Relaxed structures: Ag3TeSe3Br

In Ag3TeSe3Br, one Se atom in 12 was replaced by N, As or Sb. All runs used one cell of 32 atoms, in which the atoms and the lattice relaxed.

N substituting for Se in Ag3TeSe3Br (R3m), 1 in 12, relaxed in r2SCAN:
32
Lattice="7.9408 4.8139 -3.7057 -8.1147 4.685 -4.2332 0.1985 9.2839 3.7057" pbc="T T T"
Te -4.017 7 -4.263
Te 0.069 14.077 -4.263
Ag 0.165 6.727 -4.157
Br -0.139 9.479 -4.181
Ag 2.396 10.591 -4.157
Ag -2.628 10.916 -4.194
Te 4.031 7.071 -3.884
Se -5.897 5.745 -3.103
Se 0.216 16.332 -3.103
Se -2.099 5.99 -2.953
Se -4.182 9.199 -2.961
Se 1.902 12.92 -2.953
Se -1.918 13.12 -2.961
Se 2.123 6 -2.598
Se 5.918 5.982 -2.576
Se 4.004 9.259 -2.598
Ag -6.44 13.117 -1.154
Br -3.978 11.695 -0.511
Ag -2.508 6.107 -0.347
Ag -3.772 8.959 -0.332
Ag -1.505 12.885 -0.332
Ag 1.596 13.216 -0.347
Br 0.042 4.79 -0.15
Te 0.394 9.171 -0.195
Br 4.012 11.667 -0.15
Ag 0.145 2.053 -0.079
Ag 6.434 12.945 -0.079
Ag 2.346 6.33 0.274
Ag 3.831 8.901 0.274
N 1.779 8.371 0.895
Se -1.695 8.221 0.993
Se 0.172 11.455 0.993

N substituting for Se in Ag3TeSe3Br (R3m), 1 in 12, relaxed in PBEsol:
32
Lattice="7.7843 4.8062 -3.5475 -8.0317 4.6371 -4.2701 0.2702 9.1445 3.5475" pbc="T T T"
Te -3.95 6.93 -4.321
Te 0.078 13.907 -4.321
Br -0.166 9.397 -4.197
Ag -2.654 10.833 -4.232
Ag 0.18 6.704 -4.08
Ag 2.339 10.442 -4.08
Te 3.995 6.994 -3.851
Se -5.832 5.682 -3.129
Se 0.218 16.161 -3.129
Se -2.051 5.936 -2.951
Se -4.141 9.13 -2.992
Se 1.888 12.759 -2.951
Se -1.923 12.972 -2.992
Se 2.074 5.935 -2.541
Se 5.867 5.913 -2.494
Se 3.951 9.187 -2.541
Ag -6.368 12.977 -1.277
Br -3.911 11.559 -0.567
Ag -2.498 6.096 -0.415
Ag -3.694 8.888 -0.419
Ag -1.489 12.706 -0.419
Ag 1.526 13.066 -0.415
Te 0.465 9.032 -0.295
Br 0.025 4.764 -0.182
Br 3.941 11.547 -0.182
Ag 0.211 2.09 -0.067
Ag 6.351 12.723 -0.067
Ag 2.351 6.237 0.198
Ag 3.828 8.796 0.198
Se -1.664 8.154 0.905
N 1.816 8.252 0.86
Se 0.161 11.314 0.905

As substituting for Se in Ag3TeSe3Br (R3m), 1 in 12, spin-polarized, relaxed in r2SCAN:
32
Lattice="8.164 4.6417 -4.0159 -8.14 4.6996 -3.8976 -0.0622 9.3911 4.0159" pbc="T T T"
Br 0.078 9.31 -4.083
Ag 0.082 6.492 -4.022
Te 4.171 6.947 -4.039
Te -4.101 7.055 -3.968
Ag -2.335 10.704 -3.973
Ag 2.521 10.716 -4.022
Te -0.059 14.057 -3.968
Se 2.29 5.808 -2.775
Se 6.073 5.849 -2.762
Se -2.162 5.959 -2.751
Se 4.217 9.146 -2.775
Se 1.86 12.926 -2.751
Se -5.956 5.912 -2.657
Se -4.151 9.267 -2.733
Se -1.999 12.994 -2.733
Se 0.004 16.235 -2.657
Ag 2.383 6.336 -0.164
Ag 3.806 8.801 -0.164
Br 0.039 4.864 -0.118
Ag -2.48 6.221 -0.14
Ag -4.111 8.882 -0.098
Br 3.909 11.567 -0.118
Ag 1.475 13.07 -0.14
Ag -1.645 13.152 -0.098
Br -4.056 11.697 -0.042
Ag -6.51 13.114 -0.007
Ag 0.047 2.12 0.051
Te -0.123 9.426 0.079
Ag 6.29 12.932 0.051
Se -2.007 8.292 1.369
As 1.83 8.299 1.369
Se -0.082 11.625 1.369

As substituting for Se in Ag3TeSe3Br (R3m), 1 in 12, spin-polarized, relaxed in PBEsol:
32
Lattice="8.0265 4.6345 -3.887 -8.0362 4.6397 -3.9009 0.0003 9.2684 3.887" pbc="T T T"
Br 0.028 9.253 -4.114
Ag 0.069 6.462 -3.968
Te 4.124 6.888 -4.018
Te -4.04 6.969 -3.988
Ag 2.465 10.613 -3.968
Ag -2.394 10.651 -3.984
Te -0.029 13.917 -3.988
Se -5.913 5.836 -2.666
Se 2.222 5.776 -2.736
Se 6.004 5.802 -2.677
Se -2.116 5.884 -2.719
Se 4.135 9.09 -2.736
Se -4.098 9.174 -2.716
Se 1.873 12.793 -2.719
Se -1.967 12.864 -2.716
Se 0.016 16.106 -2.666
Br 0.036 4.834 -0.197
Ag -2.447 6.167 -0.158
Ag 2.416 6.222 -0.175
Ag 3.846 8.7 -0.175
Br 3.859 11.455 -0.197
Ag 1.462 12.938 -0.158
Ag -3.993 8.762 -0.14
Br -3.933 11.539 -0.146
Ag -6.339 12.928 -0.081
Ag -1.558 12.98 -0.14
Te -0.009 9.274 0.012
Ag 0.06 2.18 0.078
Ag 6.168 12.761 0.078
Se -1.943 8.197 1.318
As 1.901 8.171 1.336
Se -0.044 11.487 1.318

Sb substituting for Se in Ag3TeSe3Br (R3m), 1 in 12, spin-polarized, relaxed in r2SCAN:
32
Lattice="8.2829 4.5275 -4.1355 -8.1897 4.7283 -3.691 -0.2205 9.437 4.1355" pbc="T T T"
Te 4.116 6.933 -4.113
Br 0.014 9.302 -4.021
Ag -0.075 6.504 -3.861
Ag -2.398 10.694 -3.925
Ag 2.393 10.778 -3.861
Te -4.167 7.043 -3.723
Te -0.121 14.052 -3.723
Se 6.055 5.814 -2.905
Se 2.246 5.794 -2.824
Se 4.168 9.122 -2.824
Se -2.228 5.915 -2.524
Se -4.114 9.266 -2.521
Se -2.019 12.895 -2.521
Se 1.826 12.936 -2.524
Se -6.05 5.977 -2.394
Se -0.139 16.216 -2.394
Ag 2.489 6.226 -0.215
Ag 3.915 8.696 -0.215
Ag -0.023 1.833 -0.126
Br 0.137 4.699 -0.061
Br 4.062 11.496 -0.061
Ag 6.464 13.068 -0.126
Te -0.357 9.516 0.017
Ag -4.399 8.983 0.12
Ag -1.917 13.282 0.12
Ag -2.226 6.021 0.191
Br -4.3 11.792 0.152
Ag 1.735 12.882 0.191
Ag -6.849 13.264 0.367
Se -2.164 8.332 1.375
Sb 1.787 8.278 1.42
Se -0.236 11.673 1.375

Sb substituting for Se in Ag3TeSe3Br (R3m), 1 in 12, spin-polarized, relaxed in PBEsol:
32
Lattice="8.1891 4.4575 -4.0503 -8.0857 4.6683 -3.5781 -0.2342 9.3207 4.0503" pbc="T T T"
Te 4.048 6.849 -4.092
Br -0.018 9.196 -3.959
Ag -2.406 10.575 -3.803
Ag -0.122 6.441 -3.738
Ag 2.315 10.663 -3.738
Te -4.132 6.948 -3.649
Te -0.128 13.882 -3.649
Se 2.173 5.712 -2.781
Se 5.974 5.736 -2.835
Se 4.094 9.041 -2.781
Se -2.202 5.818 -2.407
Se -4.076 9.164 -2.412
Se -2.02 12.726 -2.412
Se 1.815 12.776 -2.407
Se -6.011 5.885 -2.293
Se -0.148 16.042 -2.293
Ag 2.471 6.118 -0.237
Ag 3.892 8.579 -0.237
Ag -0.043 1.775 -0.126
Br 0.152 4.604 -0.085
Br 4.044 11.344 -0.085
Ag 6.396 12.928 -0.126
Te -0.328 9.375 -0.032
Br -4.245 11.636 0.141
Ag -4.357 8.868 0.176
Ag -1.904 13.117 0.176
Ag -2.124 5.897 0.279
Ag 1.786 12.669 0.279
Ag -6.774 13.097 0.399
Sb 1.796 8.149 1.389
Se -2.146 8.21 1.354
Se -0.228 11.531 1.354
